Relaxed structures from a DFT study of Pd on Ag's site at the top of the slip by 1/6[11-2] on (111) in Ag (Fm-3m)

They can include metastable forms and reference structures, such as a clean host or a free molecule. Learned potentials proposed many of the starting structures, and made any amorphous part.

A guest at one site (Ag107Pd), relaxed in r2SCAN with the slip held:
108
Lattice="8.7081 -5.0276 0 0 10.0552 0 0.7547 0.4357 21.4072" pbc="T T T"
Ag 5.804 -1.675 1.147
Ag 8.708 -1.676 1.147
Ag 1.451 0.838 1.148
Ag 4.354 0.838 1.147
Ag 7.257 0.838 1.147
Ag 2.903 3.351 1.147
Ag 5.807 3.353 1.148
Ag 8.708 3.352 1.148
Ag 1.451 5.864 1.147
Ag 4.354 5.866 1.147
Ag 7.257 5.866 1.148
Ag 2.902 8.379 1.147
Ag 8.708 -3.352 3.522
Ag 4.349 -0.835 3.524
Ag 7.255 -0.838 3.519
Ag 2.903 1.676 3.522
Ag 5.806 1.677 3.518
Ag 8.708 1.675 3.519
Ag 1.451 4.184 3.524
Ag 4.355 4.19 3.518
Ag 7.261 4.192 3.525
Ag 2.902 6.702 3.519
Ag 5.805 6.704 3.519
Ag 1.451 9.217 3.522
Ag 7.254 -2.512 5.887
Ag 2.892 0.006 5.902
Ag 5.802 0.003 5.89
Ag 8.708 -0.004 5.889
Ag 1.451 2.502 5.902
Ag 4.357 2.516 5.887
Ag 7.26 2.516 5.89
Ag 2.903 5.023 5.89
Ag 5.809 5.03 5.89
Ag 8.719 5.034 5.903
Ag 1.451 7.538 5.887
Ag 4.35 7.543 5.889
Pd 1.452 0.838 8.249
Ag 5.805 -1.676 8.256
Ag 8.717 -1.692 8.253
Ag 4.331 0.837 8.258
Ag 7.256 0.839 8.256
Ag 2.89 3.332 8.258
Ag 5.805 3.351 8.257
Ag 8.722 3.371 8.258
Ag 1.451 5.866 8.256
Ag 4.354 5.865 8.256
Ag 7.28 5.868 8.258
Ag 2.893 8.395 8.253
Ag 6.561 -2.916 10.692
Ag 2.198 -0.392 10.669
Ag 5.108 -0.402 10.692
Ag 8.014 -0.405 10.689
Ag 0.76 2.099 10.669
Ag 3.656 2.111 10.69
Ag 6.561 2.111 10.695
Ag 2.206 4.625 10.692
Ag 5.109 4.626 10.695
Ag 8.013 4.626 10.692
Ag 0.755 7.14 10.692
Ag 3.657 7.143 10.689
Ag 5.11 -2.079 13.062
Ag 8.017 -2.08 13.057
Ag 0.756 0.436 13.058
Ag 3.656 0.434 13.059
Ag 6.559 0.434 13.063
Ag 2.204 2.949 13.059
Ag 5.106 2.948 13.062
Ag 8.011 2.95 13.064
Ag 0.754 5.465 13.062
Ag 3.655 5.464 13.063
Ag 6.56 5.463 13.064
Ag 2.207 7.983 13.057
Ag 8.012 -3.754 15.433
Ag 3.658 -1.24 15.434
Ag 6.561 -1.241 15.433
Ag 2.206 1.274 15.433
Ag 5.108 1.273 15.434
Ag 8.011 1.274 15.434
Ag 0.755 3.788 15.434
Ag 3.657 3.787 15.434
Ag 6.559 3.787 15.435
Ag 2.206 6.303 15.433
Ag 5.108 6.301 15.434
Ag 0.755 8.816 15.433
Ag 6.56 -2.916 17.807
Ag 2.206 -0.402 17.807
Ag 5.109 -0.402 17.808
Ag 8.011 -0.402 17.808
Ag 0.755 2.112 17.807
Ag 3.658 2.112 17.808
Ag 6.56 2.111 17.808
Ag 2.206 4.626 17.808
Ag 5.108 4.626 17.808
Ag 8.011 4.625 17.807
Ag 0.754 7.14 17.807
Ag 3.657 7.139 17.808
Ag 5.109 -2.078 20.18
Ag 8.011 -2.078 20.181
Ag 0.755 0.436 20.181
Ag 3.657 0.436 20.181
Ag 6.56 0.436 20.181
Ag 2.206 2.949 20.181
Ag 5.109 2.95 20.181
Ag 8.012 2.949 20.181
Ag 0.754 5.463 20.18
Ag 3.657 5.463 20.181
Ag 6.56 5.464 20.181
Ag 2.206 7.977 20.181

A guest at one site (Ag107Pd), relaxed in r2SCAN with the slip held:
108
Lattice="8.7081 -5.0276 0 0 10.0552 0 0.7547 0.4357 21.4072" pbc="T T T"
Ag 5.805 -1.677 1.148
Ag 8.707 -1.675 1.148
Ag 8.709 3.353 1.147
Ag 1.45 5.866 1.148
Ag 7.258 5.866 1.147
Ag 2.903 8.378 1.148
Ag 1.456 0.841 1.154
Ag 4.354 0.838 1.152
Ag 7.252 0.841 1.153
Ag 2.903 3.352 1.152
Ag 5.805 3.352 1.152
Ag 4.354 5.86 1.153
Ag 8.711 -3.349 3.519
Ag 4.354 -0.842 3.517
Ag 7.253 -0.836 3.519
Ag 2.914 1.682 3.533
Ag 5.795 1.682 3.534
Ag 8.705 1.678 3.519
Ag 1.448 4.192 3.517
Ag 4.354 4.177 3.534
Ag 7.26 4.192 3.517
Ag 2.902 6.699 3.519
Ag 5.806 6.699 3.519
Ag 1.455 9.219 3.519
Ag 7.257 -2.514 5.885
Ag 2.913 0.018 5.885
Ag 5.795 0.018 5.884
Ag 8.708 0 5.884
Ag 1.472 2.514 5.885
Pd 4.353 2.513 5.882
Ag 7.236 2.514 5.885
Ag 2.913 5.01 5.884
Ag 5.795 5.01 5.885
Ag 8.708 5.028 5.885
Ag 1.452 7.541 5.885
Ag 4.354 7.542 5.884
Ag 4.356 0.851 8.235
Ag 2.915 3.346 8.235
Ag 5.792 3.344 8.236
Ag 5.806 -1.672 8.251
Ag 8.712 -1.678 8.252
Ag 1.448 0.836 8.255
Ag 7.26 0.835 8.253
Ag 8.704 3.349 8.252
Ag 1.455 5.864 8.251
Ag 4.354 5.87 8.253
Ag 7.252 5.863 8.252
Ag 2.903 8.384 8.252
Ag 6.559 -2.915 10.691
Ag 2.206 -0.402 10.693
Ag 5.107 -0.398 10.684
Ag 8.011 -0.403 10.691
Ag 0.754 2.112 10.693
Ag 3.657 2.111 10.686
Ag 6.56 2.115 10.687
Ag 2.209 4.621 10.684
Ag 5.111 4.624 10.687
Ag 8.011 4.625 10.69
Ag 0.755 7.137 10.691
Ag 3.657 7.139 10.691
Ag 5.108 -2.077 13.063
Ag 8.011 -2.078 13.064
Ag 0.754 0.435 13.064
Ag 3.658 0.436 13.062
Ag 6.56 0.436 13.062
Ag 2.207 2.949 13.062
Ag 5.109 2.949 13.061
Ag 8.012 2.949 13.064
Ag 0.755 5.462 13.063
Ag 3.658 5.463 13.062
Ag 6.56 5.464 13.064
Ag 2.206 7.977 13.064
Ag 8.011 -3.754 15.437
Ag 3.657 -1.24 15.436
Ag 6.56 -1.24 15.436
Ag 2.206 1.274 15.436
Ag 5.109 1.274 15.436
Ag 8.011 1.274 15.436
Ag 0.755 3.787 15.436
Ag 3.657 3.788 15.436
Ag 6.56 3.787 15.436
Ag 2.206 6.301 15.436
Ag 5.109 6.301 15.436
Ag 0.755 8.815 15.437
Ag 6.56 -2.916 17.81
Ag 2.206 -0.402 17.81
Ag 5.109 -0.402 17.81
Ag 8.011 -0.402 17.809
Ag 0.755 2.112 17.81
Ag 3.657 2.112 17.81
Ag 6.56 2.112 17.81
Ag 2.206 4.626 17.81
Ag 5.109 4.625 17.81
Ag 8.012 4.625 17.81
Ag 0.755 7.139 17.81
Ag 3.657 7.139 17.809
Ag 5.109 -2.08 20.184
Ag 8.012 -2.078 20.183
Ag 0.756 0.436 20.184
Ag 3.658 0.436 20.184
Ag 6.56 0.436 20.184
Ag 2.206 2.95 20.184
Ag 5.109 2.949 20.185
Ag 8.011 2.95 20.184
Ag 0.753 5.464 20.184
Ag 3.657 5.463 20.184
Ag 6.56 5.463 20.184
Ag 2.206 7.977 20.183

A guest at one site (Ag107Pd), relaxed in r2SCAN with the slip held:
108
Lattice="8.7081 -5.0276 0 0 10.0552 0 0.7547 0.4357 21.4072" pbc="T T T"
Ag 5.801 -1.674 1.148
Ag 8.705 -1.674 1.146
Ag 7.253 0.84 1.148
Ag 5.809 3.354 1.146
Ag 8.712 3.353 1.148
Ag 1.451 5.861 1.148
Ag 4.354 5.861 1.148
Ag 7.26 5.868 1.148
Ag 2.903 8.375 1.146
Ag 1.462 0.844 1.163
Ag 4.343 0.844 1.164
Ag 2.903 3.339 1.164
Ag 8.728 -3.352 3.514
Ag 4.344 -0.82 3.514
Ag 7.257 -0.838 3.514
Pd 2.903 1.676 3.514
Ag 5.785 1.676 3.514
Ag 8.708 1.675 3.514
Ag 1.462 4.172 3.514
Ag 4.344 4.172 3.514
Ag 7.257 4.19 3.514
Ag 2.903 6.704 3.514
Ag 5.805 6.704 3.514
Ag 1.461 9.235 3.514
Ag 7.26 -2.516 5.88
Ag 2.903 0.013 5.864
Ag 5.809 -0.002 5.882
Ag 8.712 -0.002 5.88
Ag 1.462 2.507 5.864
Ag 4.343 2.507 5.865
Ag 7.253 2.511 5.88
Ag 2.903 5.032 5.882
Ag 5.801 5.026 5.88
Ag 8.705 5.026 5.882
Ag 1.451 7.546 5.88
Ag 4.355 7.546 5.88
Ag 8.713 -1.678 8.245
Ag 1.451 0.838 8.247
Ag 4.354 0.838 8.247
Ag 5.8 3.349 8.245
Ag 2.902 3.351 8.247
Ag 2.903 8.385 8.245
Ag 5.807 -1.676 8.252
Ag 7.257 0.837 8.251
Ag 8.707 3.352 8.252
Ag 1.452 5.867 8.252
Ag 4.353 5.867 8.251
Ag 7.256 5.864 8.252
Ag 6.559 -2.916 10.692
Ag 2.206 -0.402 10.69
Ag 5.109 -0.402 10.691
Ag 8.012 -0.404 10.69
Ag 0.755 2.111 10.69
Ag 3.657 2.111 10.69
Ag 6.56 2.112 10.691
Ag 2.207 4.625 10.691
Ag 5.11 4.625 10.691
Ag 8.011 4.625 10.693
Ag 0.754 7.139 10.692
Ag 3.656 7.14 10.69
Ag 5.108 -2.078 13.066
Ag 8.012 -2.078 13.065
Ag 0.755 0.436 13.065
Ag 3.657 0.436 13.065
Ag 6.56 0.436 13.066
Ag 2.206 2.95 13.065
Ag 5.109 2.95 13.065
Ag 8.012 2.949 13.067
Ag 0.755 5.463 13.066
Ag 3.658 5.463 13.066
Ag 6.56 5.464 13.067
Ag 2.206 7.977 13.065
Ag 8.012 -3.754 15.439
Ag 3.657 -1.24 15.439
Ag 6.56 -1.24 15.438
Ag 2.206 1.274 15.439
Ag 5.109 1.274 15.439
Ag 8.011 1.274 15.439
Ag 0.755 3.788 15.439
Ag 3.657 3.787 15.439
Ag 6.56 3.788 15.439
Ag 2.206 6.301 15.438
Ag 5.109 6.301 15.439
Ag 0.755 8.815 15.439
Ag 6.56 -2.916 17.812
Ag 2.206 -0.402 17.814
Ag 5.108 -0.402 17.813
Ag 8.01 -0.401 17.813
Ag 0.755 2.112 17.814
Ag 3.657 2.112 17.814
Ag 6.56 2.112 17.813
Ag 2.206 4.625 17.813
Ag 5.109 4.625 17.813
Ag 8.013 4.626 17.813
Ag 0.755 7.139 17.812
Ag 3.657 7.138 17.813
Ag 5.108 -2.079 20.184
Ag 8.011 -2.077 20.184
Ag 0.759 0.438 20.19
Ag 3.658 0.436 20.189
Ag 6.555 0.438 20.19
Ag 2.206 2.95 20.189
Ag 5.109 2.949 20.188
Ag 8.012 2.95 20.184
Ag 0.753 5.464 20.184
Ag 3.657 5.458 20.19
Ag 6.561 5.464 20.184
Ag 2.207 7.976 20.184

A guest at one site (Ag107Pd), relaxed in r2SCAN with the slip held:
108
Lattice="8.7081 -5.0276 0 0 10.0552 0 0.7547 0.4357 21.4072" pbc="T T T"
Ag 5.805 -1.676 1.143
Ag 8.718 -1.694 1.143
Pd 1.451 0.838 1.143
Ag 4.334 0.838 1.143
Ag 7.257 0.838 1.143
Ag 2.893 3.334 1.143
Ag 5.805 3.352 1.143
Ag 8.718 3.369 1.143
Ag 1.451 5.866 1.143
Ag 4.354 5.866 1.143
Ag 7.277 5.865 1.143
Ag 2.892 8.397 1.143
Ag 8.719 -3.358 3.494
Ag 4.357 -0.84 3.512
Ag 7.261 -0.84 3.509
Ag 2.892 1.669 3.494
Ag 5.802 1.673 3.509
Ag 8.708 1.68 3.509
Ag 1.451 4.194 3.512
Ag 4.35 4.188 3.509
Ag 7.253 4.188 3.512
Ag 2.903 6.708 3.509
Ag 5.809 6.701 3.509
Ag 1.451 9.23 3.494
Ag 7.262 -2.517 5.874
Ag 2.902 0 5.875
Ag 5.806 -0.001 5.88
Ag 8.709 0.001 5.88
Ag 1.451 2.514 5.875
Ag 4.349 2.511 5.874
Ag 7.255 2.514 5.88
Ag 2.902 5.029 5.88
Ag 5.805 5.027 5.88
Ag 8.708 5.028 5.876
Ag 1.451 7.547 5.874
Ag 4.355 7.541 5.88
Ag 5.807 -1.676 8.252
Ag 8.708 -1.676 8.252
Ag 1.452 0.838 8.25
Ag 4.354 0.838 8.251
Ag 7.257 0.838 8.253
Ag 2.902 3.351 8.251
Ag 5.804 3.351 8.252
Ag 8.708 3.352 8.252
Ag 1.452 5.867 8.252
Ag 4.354 5.865 8.253
Ag 7.257 5.865 8.252
Ag 2.903 8.379 8.252
Ag 6.56 -2.916 10.694
Ag 2.206 -0.402 10.694
Ag 5.109 -0.402 10.694
Ag 8.011 -0.402 10.694
Ag 0.755 2.111 10.694
Ag 3.658 2.112 10.694
Ag 6.56 2.112 10.695
Ag 2.206 4.625 10.694
Ag 5.109 4.626 10.695
Ag 8.011 4.625 10.694
Ag 0.755 7.139 10.694
Ag 3.657 7.139 10.694
Ag 5.108 -2.078 13.068
Ag 8.011 -2.078 13.069
Ag 0.755 0.436 13.068
Ag 3.657 0.436 13.069
Ag 6.56 0.436 13.068
Ag 2.206 2.949 13.069
Ag 5.109 2.95 13.069
Ag 8.012 2.949 13.068
Ag 0.754 5.463 13.068
Ag 3.658 5.463 13.068
Ag 6.56 5.464 13.068
Ag 2.206 7.977 13.069
Ag 8.012 -3.754 15.442
Ag 3.657 -1.24 15.442
Ag 6.559 -1.239 15.442
Ag 2.206 1.274 15.443
Ag 5.108 1.274 15.442
Ag 8.012 1.274 15.441
Ag 0.754 3.787 15.442
Ag 3.658 3.787 15.442
Ag 6.561 3.788 15.442
Ag 2.206 6.3 15.442
Ag 5.109 6.301 15.441
Ag 0.755 8.815 15.442
Ag 6.559 -2.915 17.814
Ag 2.206 -0.402 17.818
Ag 5.104 -0.399 17.819
Ag 8.01 -0.402 17.813
Ag 0.755 2.112 17.818
Ag 3.657 2.111 17.818
Ag 6.561 2.113 17.813
Ag 2.206 4.62 17.819
Ag 5.11 4.626 17.813
Ag 8.016 4.628 17.819
Ag 0.755 7.138 17.814
Ag 3.657 7.138 17.813
Ag 5.104 -2.076 20.184
Ag 8.008 -2.076 20.182
Ag 0.766 0.442 20.2
Ag 3.647 0.442 20.2
Ag 6.557 0.438 20.185
Ag 2.206 2.937 20.2
Ag 5.112 2.951 20.182
Ag 8.016 2.951 20.184
Ag 0.754 5.459 20.184
Ag 3.658 5.459 20.185
Ag 6.563 5.466 20.184
Ag 2.206 7.973 20.182

A guest at one site (Ag107Pd), relaxed in r2SCAN with the slip held:
108
Lattice="8.7081 -5.0276 0 0 10.0552 0 0.7547 0.4357 21.4072" pbc="T T T"
Ag 5.81 -1.678 1.138
Ag 8.708 -1.672 1.14
Ag 1.44 0.831 1.123
Ag 4.351 0.835 1.138
Ag 7.256 0.842 1.138
Ag 5.802 3.35 1.141
Ag 2.899 3.35 1.138
Ag 8.708 3.364 1.123
Ag 1.452 5.87 1.138
Ag 4.358 5.863 1.138
Ag 7.268 5.859 1.123
Ag 2.906 8.377 1.14
Ag 8.708 -3.352 3.505
Ag 4.355 -0.839 3.509
Ag 7.257 -0.837 3.51
Ag 2.898 1.673 3.504
Ag 5.804 1.676 3.51
Ag 8.708 1.681 3.504
Ag 1.451 4.191 3.509
Ag 4.353 4.189 3.51
Ag 7.257 4.19 3.505
Ag 2.904 6.703 3.51
Ag 5.81 6.701 3.504
Ag 1.451 9.217 3.505
Ag 7.257 -2.514 5.88
Ag 2.902 0 5.88
Ag 5.805 0 5.881
Ag 8.708 0.002 5.88
Ag 1.451 2.514 5.88
Ag 4.353 2.513 5.88
Ag 7.257 2.514 5.88
Ag 2.902 5.028 5.881
Ag 5.806 5.027 5.88
Ag 8.708 5.028 5.879
Ag 1.452 7.542 5.88
Ag 4.356 7.541 5.88
Ag 5.806 -1.676 8.256
Ag 8.708 -1.676 8.254
Ag 1.451 0.838 8.255
Ag 4.354 0.838 8.255
Ag 7.257 0.838 8.255
Ag 2.902 3.352 8.255
Ag 5.805 3.352 8.255
Ag 8.708 3.352 8.255
Ag 1.452 5.866 8.256
Ag 4.354 5.865 8.255
Ag 7.257 5.865 8.255
Ag 2.903 8.379 8.254
Ag 6.56 -2.916 10.697
Ag 2.206 -0.402 10.697
Ag 5.109 -0.402 10.697
Ag 8.011 -0.402 10.696
Ag 0.755 2.111 10.697
Ag 3.658 2.112 10.697
Ag 6.56 2.112 10.697
Ag 2.206 4.625 10.697
Ag 5.109 4.626 10.697
Ag 8.011 4.625 10.697
Ag 0.755 7.139 10.697
Ag 3.657 7.139 10.696
Ag 5.107 -2.077 13.071
Ag 8.011 -2.078 13.071
Ag 0.755 0.436 13.073
Ag 3.657 0.436 13.071
Ag 6.56 0.436 13.071
Ag 2.206 2.949 13.071
Ag 8.012 2.95 13.072
Ag 5.11 2.95 13.072
Ag 0.755 5.462 13.071
Ag 3.658 5.464 13.071
Ag 6.56 5.464 13.072
Ag 2.206 7.977 13.071
Ag 8.012 -3.754 15.447
Ag 3.653 -1.237 15.448
Ag 6.559 -1.24 15.442
Ag 2.206 1.274 15.447
Ag 5.11 1.275 15.442
Ag 8.012 1.272 15.442
Ag 0.755 3.782 15.448
Ag 3.659 3.788 15.442
Ag 6.565 3.79 15.448
Ag 2.206 6.3 15.442
Ag 5.108 6.302 15.442
Ag 0.755 8.815 15.447
Ag 6.557 -2.914 17.811
Ag 2.195 -0.396 17.829
Ag 5.105 -0.4 17.814
Ag 8.011 -0.407 17.814
Ag 0.755 2.099 17.829
Ag 3.661 2.113 17.811
Ag 6.564 2.113 17.814
Ag 2.207 4.621 17.814
Ag 5.112 4.628 17.814
Ag 8.023 4.632 17.829
Ag 0.755 7.135 17.811
Ag 3.653 7.141 17.814
Ag 5.109 -2.078 20.18
Ag 8.022 -2.096 20.18
Pd 0.755 0.436 20.18
Ag 3.637 0.436 20.18
Ag 6.56 0.435 20.18
Ag 2.196 2.932 20.18
Ag 5.109 2.95 20.18
Ag 8.021 2.967 20.179
Ag 0.755 5.463 20.18
Ag 3.657 5.464 20.18
Ag 6.58 5.463 20.179
Ag 2.196 7.995 20.18
